Relaxed surfaces of Ti2VO5 (C2/c)

Miller indices refer to the conventional cell with roughly a = 10.1 Å, b = 5.1 Å, c = 7.1 Å, beta = 110.6°. A slab's termination, or an adsorbate's site, needn't be the most stable one. Unless it was free, the lattice is the bulk crystal's, which may come from another functional.

A (10-1) slab with H added as an adsorbate (HO60Ti24V12, net moment 1 μB), relaxed in r2SCAN+U with the first 30 atoms held:
97
Lattice="10.2377 0 0 -5.1156 10.0629 0 0 0 24.6706" pbc="T T F"
O 6.112 1.528 6.209
O 1.524 6.513 6.224
O 4.55 7.603 6.817
O 3.084 2.545 6.882
O 8.451 2.802 6.863
O -0.718 7.883 6.934
Ti 7.451 1.081 7.164
Ti 0.212 6.082 7.222
O 5.964 4.313 7.34
O -3.388 9.322 7.394
O 1.801 9.273 7.506
O 9.438 0.44 7.616
Ti 2.658 0.857 7.636
O 0.782 4.223 7.574
O -1.765 5.552 7.642
Ti 5.047 5.914 7.558
V 5.051 2.399 7.742
V 2.641 7.371 7.731
V -0.094 2.371 7.861
V -2.455 7.478 7.851
O 3.363 5.426 8.031
O 4.346 0.469 8.125
Ti 7.732 3.965 8.108
Ti 5.051 8.942 8.134
Ti 0.156 8.874 8.223
Ti 2.454 3.777 8.264
O 6.849 1.963 8.714
O 5.985 6.87 8.795
O 0.858 6.983 8.764
O 1.689 1.844 8.858
O 3.986 3.007 9.434
O -1.123 3.075 9.428
O 3.702 8.076 9.374
O -1.438 8.041 9.488
O 6.886 4.224 10.028
O -4.349 9.248 10.046
O 1.819 4.152 10.172
O 0.765 9.197 10.163
Ti 7.735 2.202 10.519
Ti -0.097 7.244 10.627
Ti 5.043 7.248 10.592
Ti 2.672 2.219 10.674
O 8.552 0.593 10.799
O -0.879 5.596 10.785
O 3.426 0.553 10.855
O 4.252 5.623 10.899
V -0.002 3.728 11.091
V 5.131 3.727 11.08
V -2.557 8.75 11.087
V 2.561 8.759 11.082
O 5.979 1.822 11.299
O -3.43 6.882 11.316
O 0.891 1.854 11.395
O 1.698 6.864 11.369
Ti 0.099 0.205 11.538
Ti 7.572 5.213 11.478
Ti 5.188 0.185 11.59
Ti 2.469 5.236 11.654
O 8.412 3.292 11.997
O 4.358 8.32 11.997
O 3.387 3.205 12.104
O -0.76 8.265 12.123
O 6.252 4.437 12.744
O -3.671 9.454 12.694
O 1.105 4.4 12.754
O 1.425 9.429 12.799
O -1.685 5.6 13.291
O 9.401 0.467 13.401
O 4.252 0.577 13.382
O 3.348 5.418 13.509
Ti 7.78 3.656 13.897
Ti 5.013 8.643 13.928
Ti 2.562 3.375 13.967
Ti 0.078 8.567 14.046
O 6.916 2.001 14.125
O 5.867 6.955 14.05
V 0.056 5.084 14.334
V -2.656 10.047 14.347
V 7.622 0.068 14.44
V 5.181 5.021 14.477
Ti -2.663 6.586 14.507
Ti 5.222 1.533 14.615
O -0.786 3.223 14.597
O 0.824 7 14.569
O 3.341 8.238 14.647
O 1.75 1.878 14.731
O -1.726 8.172 14.767
Ti -0.196 1.365 14.949
O 4.392 3.1 14.938
Ti 2.812 6.435 14.988
O -4.397 9.592 15.245
O 7.177 4.909 15.288
O 0.596 9.879 15.354
O 1.727 4.67 15.479
O 8.739 0.923 15.962
O 4.078 5.912 16.005
H 1.85 4.315 16.362

A (10-1) slab with H added as an adsorbate (HO60Ti24V12, net moment 1 μB), relaxed in r2SCAN+U with the first 30 atoms held:
97
Lattice="10.2377 0 0 -5.1156 10.0629 0 0 0 24.6706" pbc="T T F"
O 6.112 1.528 6.209
O 1.524 6.513 6.224
O 4.55 7.603 6.817
O 3.084 2.545 6.882
O 8.451 2.802 6.863
O -0.718 7.883 6.934
Ti 7.451 1.081 7.164
Ti 0.212 6.082 7.222
O 5.964 4.313 7.34
O -3.388 9.322 7.394
O 1.801 9.273 7.506
O 9.438 0.44 7.616
Ti 2.658 0.857 7.636
O 0.782 4.223 7.574
O -1.765 5.552 7.642
Ti 5.047 5.914 7.558
V 5.051 2.399 7.742
V 2.641 7.371 7.731
V -0.094 2.371 7.861
V -2.455 7.478 7.851
O 3.363 5.426 8.031
O 4.346 0.469 8.125
Ti 7.732 3.965 8.108
Ti 5.051 8.942 8.134
Ti 0.156 8.874 8.223
Ti 2.454 3.777 8.264
O 6.849 1.963 8.714
O 5.985 6.87 8.795
O 0.858 6.983 8.764
O 1.689 1.844 8.858
O 3.974 3.002 9.434
O -1.123 3.08 9.433
O 3.705 8.079 9.369
O -1.435 8.038 9.485
O -4.349 9.239 10.049
O 6.889 4.227 10.052
O 1.801 4.151 10.161
O 0.771 9.202 10.169
Ti 7.725 2.201 10.514
Ti -0.089 7.237 10.619
Ti 5.044 7.244 10.582
Ti 2.66 2.213 10.683
O 8.555 0.589 10.792
O -0.886 5.597 10.824
O 4.243 5.614 10.84
O 3.429 0.559 10.868
V -0.001 3.728 11.107
V 5.108 3.724 11.072
V -2.55 8.743 11.086
V 2.579 8.754 11.076
O 5.977 1.832 11.294
O -3.433 6.878 11.317
O 1.706 6.86 11.34
O 0.875 1.838 11.385
Ti 0.085 0.191 11.537
Ti 7.563 5.221 11.523
Ti 5.197 0.194 11.618
Ti 2.476 5.234 11.618
O 8.399 3.267 11.999
O 4.381 8.293 12.018
O 3.33 3.234 12.115
O -0.733 8.257 12.1
O 6.197 4.452 12.729
O -3.672 9.425 12.699
O 1.125 4.399 12.781
O 1.503 9.465 12.778
O -1.687 5.524 13.35
O 4.263 0.465 13.394
O 9.418 0.477 13.39
O 3.434 5.542 13.401
Ti 7.818 3.534 13.906
Ti 5.16 8.52 13.933
Ti 2.503 3.484 14.03
Ti 0.038 8.557 14.013
O 6.971 1.923 14.168
O 6.04 6.923 14.21
V -2.625 9.998 14.322
V 7.685 0.004 14.413
V 0.049 5.116 14.426
V 5.196 5.052 14.401
O 0.893 7.018 14.418
O 1.799 1.887 14.531
O -0.753 3.181 14.624
O 3.393 8.259 14.597
Ti 5.182 1.527 14.66
O 4.307 3.244 14.684
O -1.694 8.171 14.736
Ti -2.41 6.4 14.789
Ti -0.16 1.317 14.916
Ti 2.786 6.391 14.911
O 6.984 4.657 15.211
O -4.371 9.62 15.245
O 1.825 4.681 15.279
O 0.735 9.791 15.262
H -1.034 5.807 15.837
O 4.194 5.908 15.827
O 8.696 0.823 15.857

A (10-1) slab with H added as an adsorbate (HO60Ti24V12, net moment 1 μB), relaxed in r2SCAN+U with the first 30 atoms held:
97
Lattice="10.2377 0 0 -5.1156 10.0629 0 0 0 24.6706" pbc="T T F"
O 6.112 1.528 6.209
O 1.524 6.513 6.224
O 4.55 7.603 6.817
O 3.084 2.545 6.882
O 8.451 2.802 6.863
O -0.718 7.883 6.934
Ti 7.451 1.081 7.164
Ti 0.212 6.082 7.222
O 5.964 4.313 7.34
O -3.388 9.322 7.394
O 1.801 9.273 7.506
O 9.438 0.44 7.616
Ti 2.658 0.857 7.636
O 0.782 4.223 7.574
O -1.765 5.552 7.642
Ti 5.047 5.914 7.558
V 5.051 2.399 7.742
V 2.641 7.371 7.731
V -0.094 2.371 7.861
V -2.455 7.478 7.851
O 3.363 5.426 8.031
O 4.346 0.469 8.125
Ti 7.732 3.965 8.108
Ti 5.051 8.942 8.134
Ti 0.156 8.874 8.223
Ti 2.454 3.777 8.264
O 6.849 1.963 8.714
O 5.985 6.87 8.795
O 0.858 6.983 8.764
O 1.689 1.844 8.858
O 3.983 3.005 9.439
O -1.121 3.079 9.423
O 3.704 8.076 9.375
O -1.439 8.036 9.488
O -4.35 9.237 10.04
O 6.902 4.227 10.058
O 1.818 4.154 10.165
O 0.767 9.197 10.153
Ti 7.737 2.222 10.528
Ti -0.097 7.236 10.621
Ti 5.052 7.25 10.593
Ti 2.672 2.227 10.688
O 8.543 0.59 10.788
O -0.874 5.596 10.814
O 3.42 0.556 10.858
O 4.254 5.621 10.872
V -0.004 3.721 11.082
V 5.126 3.726 11.082
V -2.558 8.745 11.09
V 2.56 8.757 11.075
O 5.975 1.826 11.295
O -3.439 6.879 11.332
O 0.877 1.848 11.364
O 1.698 6.859 11.363
Ti 0.086 0.205 11.508
Ti -2.654 5.22 11.54
Ti 5.195 0.189 11.573
Ti 2.49 5.241 11.629
O 8.419 3.273 12
O 4.348 8.318 12.011
O 3.361 3.231 12.128
O -0.754 8.26 12.113
O 1.12 4.363 12.74
O 6.237 4.417 12.743
O -3.702 9.456 12.678
O 1.421 9.436 12.778
O 9.386 0.525 13.375
O 4.254 0.583 13.362
O -1.678 5.519 13.364
O 3.368 5.472 13.46
Ti 7.76 3.688 13.927
Ti 5.009 8.582 13.926
Ti 2.532 3.536 14.039
Ti 0.049 8.541 14.023
O 6.888 1.998 14.145
O 5.827 6.985 14.179
V 0.087 5.023 14.325
V -2.676 10.055 14.286
V 7.611 0.074 14.402
O 1.705 1.912 14.45
V 5.152 5.041 14.45
Ti 5.207 1.516 14.6
O 0.777 6.982 14.559
O -0.783 3.166 14.658
Ti -2.625 6.588 14.66
O -1.706 8.279 14.712
O 3.328 8.251 14.664
Ti -0.114 1.393 14.815
O 4.256 3.095 14.84
Ti 2.772 6.384 15.006
O -4.423 9.685 15.248
O 1.791 4.63 15.313
O 7.079 4.783 15.282
O 0.604 9.883 15.326
O 4.061 5.909 16.006
O 8.716 0.873 16.061
H 8.967 0.151 16.649

A (10-1) slab with H added as an adsorbate (HO60Ti24V12, net moment 1 μB), relaxed in r2SCAN+U with the first 30 atoms held:
97
Lattice="10.2377 0 0 -5.1156 10.0629 0 0 0 24.6706" pbc="T T F"
O 6.112 1.528 6.209
O 1.524 6.513 6.224
O 4.55 7.603 6.817
O 3.084 2.545 6.882
O 8.451 2.802 6.863
O -0.718 7.883 6.934
Ti 7.451 1.081 7.164
Ti 0.212 6.082 7.222
O 5.964 4.313 7.34
O -3.388 9.322 7.394
O 1.801 9.273 7.506
O 9.438 0.44 7.616
Ti 2.658 0.857 7.636
O 0.782 4.223 7.574
O -1.765 5.552 7.642
Ti 5.047 5.914 7.558
V 5.051 2.399 7.742
V 2.641 7.371 7.731
V -0.094 2.371 7.861
V -2.455 7.478 7.851
O 3.363 5.426 8.031
O 4.346 0.469 8.125
Ti 7.732 3.965 8.108
Ti 5.051 8.942 8.134
Ti 0.156 8.874 8.223
Ti 2.454 3.777 8.264
O 6.849 1.963 8.714
O 5.985 6.87 8.795
O 0.858 6.983 8.764
O 1.689 1.844 8.858
O 3.979 3.004 9.439
O -1.119 3.078 9.426
O 3.703 8.077 9.373
O -1.44 8.041 9.488
O 6.901 4.23 10.05
O -4.361 9.237 10.06
O 0.775 9.198 10.148
O 1.814 4.149 10.162
Ti 7.738 2.218 10.524
Ti -0.101 7.234 10.618
Ti 5.058 7.263 10.597
Ti 2.669 2.223 10.69
O 8.544 0.591 10.796
O -0.867 5.595 10.819
O 3.422 0.557 10.859
O 4.252 5.622 10.856
V -0.001 3.718 11.091
V 5.125 3.729 11.075
V -2.561 8.747 11.092
V 2.567 8.757 11.076
O 5.972 1.83 11.282
O -3.432 6.882 11.336
O 0.882 1.842 11.381
O 1.699 6.861 11.354
Ti 7.574 5.213 11.536
Ti 0.071 0.208 11.554
Ti 5.202 0.191 11.56
Ti 2.494 5.244 11.602
O 8.416 3.268 11.995
O 4.351 8.304 12.019
O 3.36 3.233 12.139
O -0.754 8.273 12.107
O 1.138 4.369 12.746
O 6.235 4.441 12.722
O -3.69 9.44 12.695
O 1.43 9.436 12.776
O 9.382 0.472 13.403
O 4.271 0.576 13.36
O -1.663 5.505 13.363
O 3.379 5.547 13.425
Ti 7.804 3.654 13.933
Ti 5.043 8.603 13.948
Ti 2.508 3.471 14.035
Ti 0.05 8.593 14.004
O 6.876 1.988 14.096
O 5.822 6.98 14.216
V 0.117 5.03 14.332
V -2.649 10.048 14.302
V 7.609 0.054 14.428
V 5.154 5.041 14.414
O 1.763 1.906 14.517
O 0.846 6.99 14.507
Ti 5.208 1.534 14.602
O -0.767 3.211 14.645
Ti -2.614 6.564 14.634
O -1.682 8.245 14.713
O 3.323 8.206 14.676
O 4.27 3.129 14.845
Ti 2.686 6.432 14.871
Ti -0.218 1.338 14.957
O 7.054 4.75 15.248
O -4.381 9.647 15.249
O 1.84 4.666 15.321
O 0.582 9.906 15.337
O 8.696 0.908 15.946
O 4.085 5.86 16.092
H 3.825 5.152 16.692

A (10-1) slab with H added as an adsorbate (HO60Ti24V12, net moment 1 μB), relaxed in r2SCAN+U with the first 30 atoms held:
97
Lattice="10.2377 0 0 -5.1156 10.0629 0 0 0 24.6706" pbc="T T F"
O 6.112 1.528 6.209
O 1.524 6.513 6.224
O 4.55 7.603 6.817
O 3.084 2.545 6.882
O 8.451 2.802 6.863
O -0.718 7.883 6.934
Ti 7.451 1.081 7.164
Ti 0.212 6.082 7.222
O 5.964 4.313 7.34
O -3.388 9.322 7.394
O 1.801 9.273 7.506
O 9.438 0.44 7.616
Ti 2.658 0.857 7.636
O 0.782 4.223 7.574
O -1.765 5.552 7.642
Ti 5.047 5.914 7.558
V 5.051 2.399 7.742
V 2.641 7.371 7.731
V -0.094 2.371 7.861
V -2.455 7.478 7.851
O 3.363 5.426 8.031
O 4.346 0.469 8.125
Ti 7.732 3.965 8.108
Ti 5.051 8.942 8.134
Ti 0.156 8.874 8.223
Ti 2.454 3.777 8.264
O 6.849 1.963 8.714
O 5.985 6.87 8.795
O 0.858 6.983 8.764
O 1.689 1.844 8.858
O 3.985 3.002 9.44
O -1.128 3.077 9.427
O 3.704 8.077 9.373
O -1.443 8.036 9.488
O 6.886 4.22 10.042
O -4.342 9.239 10.034
O 1.816 4.156 10.156
O 0.745 9.199 10.18
Ti 7.727 2.204 10.527
Ti 5.049 7.25 10.587
Ti -0.094 7.257 10.629
Ti 2.673 2.221 10.682
O 8.549 0.589 10.787
O -0.875 5.594 10.785
O 3.42 0.56 10.878
O 4.263 5.618 10.869
V -0.002 3.726 11.079
V 5.124 3.719 11.092
V -2.554 8.746 11.088
V 2.554 8.759 11.072
O 5.984 1.822 11.327
O -3.43 6.874 11.316
O 0.875 1.856 11.363
O 1.703 6.86 11.356
Ti 0.102 0.206 11.5
Ti -2.641 5.213 11.479
Ti 5.18 0.191 11.649
Ti 2.488 5.241 11.62
O 8.414 3.281 12.006
O 4.35 8.33 12
O 3.352 3.228 12.116
O -0.765 8.238 12.124
O 1.123 4.379 12.73
O 6.264 4.431 12.749
O -3.691 9.46 12.677
O 1.448 9.419 12.789
O -1.675 5.608 13.306
O 4.243 0.445 13.429
O 9.41 0.526 13.374
O 3.388 5.481 13.444
Ti 7.732 3.64 13.913
Ti 4.983 8.634 13.913
Ti 2.549 3.515 14.03
O 5.894 6.993 14.048
Ti 0.074 8.565 14.057
O 6.959 2.041 14.307
V 0.098 5.067 14.31
V -2.67 9.972 14.324
V 7.648 0.09 14.413
V 5.189 5.07 14.431
O 1.741 1.875 14.457
Ti -2.643 6.576 14.523
O -0.754 3.19 14.61
O 0.811 6.98 14.55
Ti 5.172 1.512 14.702
O 3.339 8.246 14.653
Ti -0.096 1.433 14.814
O 4.252 3.188 14.759
O -1.715 8.165 14.825
Ti 2.774 6.374 14.983
O 1.793 4.627 15.293
O 7.157 4.917 15.3
O -4.442 9.661 15.251
O 0.688 9.792 15.323
O 4.105 5.942 15.96
O 8.768 0.887 16.076
H 9.041 0.166 16.654

A (10-1) slab with H added as an adsorbate (HO60Ti24V12, net moment 1 μB), relaxed in r2SCAN+U with the first 30 atoms held:
97
Lattice="10.2377 0 0 -5.1156 10.0629 0 0 0 24.6706" pbc="T T F"
O 6.112 1.528 6.209
O 1.524 6.513 6.224
O 4.55 7.603 6.817
O 3.084 2.545 6.882
O 8.451 2.802 6.863
O -0.718 7.883 6.934
Ti 7.451 1.081 7.164
Ti 0.212 6.082 7.222
O 5.964 4.313 7.34
O -3.388 9.322 7.394
O 1.801 9.273 7.506
O 9.438 0.44 7.616
Ti 2.658 0.857 7.636
O 0.782 4.223 7.574
O -1.765 5.552 7.642
Ti 5.047 5.914 7.558
V 5.051 2.399 7.742
V 2.641 7.371 7.731
V -0.094 2.371 7.861
V -2.455 7.478 7.851
O 3.363 5.426 8.031
O 4.346 0.469 8.125
Ti 7.732 3.965 8.108
Ti 5.051 8.942 8.134
Ti 0.156 8.874 8.223
Ti 2.454 3.777 8.264
O 6.849 1.963 8.714
O 5.985 6.87 8.795
O 0.858 6.983 8.764
O 1.689 1.844 8.858
O 3.983 3.002 9.441
O -1.126 3.075 9.428
O 3.703 8.079 9.372
O -1.444 8.042 9.487
O 6.887 4.222 10.038
O -4.352 9.241 10.05
O 1.812 4.152 10.152
O 0.754 9.201 10.173
Ti 7.729 2.201 10.524
Ti -0.102 7.251 10.626
Ti 5.053 7.262 10.592
Ti 2.674 2.219 10.685
O 8.55 0.591 10.799
O -0.87 5.592 10.789
O 3.425 0.562 10.876
O 4.261 5.62 10.855
V -0.002 3.722 11.084
V 5.125 3.724 11.088
V -2.558 8.751 11.088
V 2.559 8.759 11.074
O 5.983 1.826 11.317
O -3.426 6.878 11.32
O 1.7 6.861 11.346
O 0.882 1.853 11.376
Ti 0.095 0.21 11.539
Ti 7.586 5.21 11.484
Ti 5.192 0.19 11.627
Ti 2.491 5.244 11.593
O 8.413 3.279 12.003
O 4.351 8.32 12.006
O 3.353 3.233 12.128
O -0.768 8.25 12.114
O 1.141 4.379 12.73
O 6.265 4.446 12.731
O -3.679 9.45 12.694
O 1.45 9.421 12.793
O -1.666 5.602 13.306
O 4.248 0.443 13.42
O 9.407 0.483 13.405
O 3.383 5.568 13.41
Ti 7.776 3.608 13.916
Ti 5 8.664 13.933
Ti 2.515 3.456 14.029
Ti 0.058 8.626 14.04
O 5.884 6.997 14.073
O 6.937 2.038 14.263
V 0.118 5.07 14.3
V -2.645 9.966 14.345
V 5.176 5.084 14.392
V 7.649 0.069 14.45
O 1.804 1.872 14.527
Ti -2.653 6.557 14.516
O 0.859 6.989 14.501
O -0.757 3.236 14.596
Ti 5.15 1.54 14.688
O 3.333 8.197 14.681
O 4.254 3.23 14.763
O -1.7 8.129 14.826
Ti 2.671 6.426 14.856
Ti -0.19 1.378 14.956
O 1.829 4.664 15.301
O 7.129 4.888 15.274
O -4.394 9.623 15.253
O 0.649 9.822 15.333
O 8.773 0.922 15.982
O 4.101 5.892 16.065
H 3.879 5.177 16.67
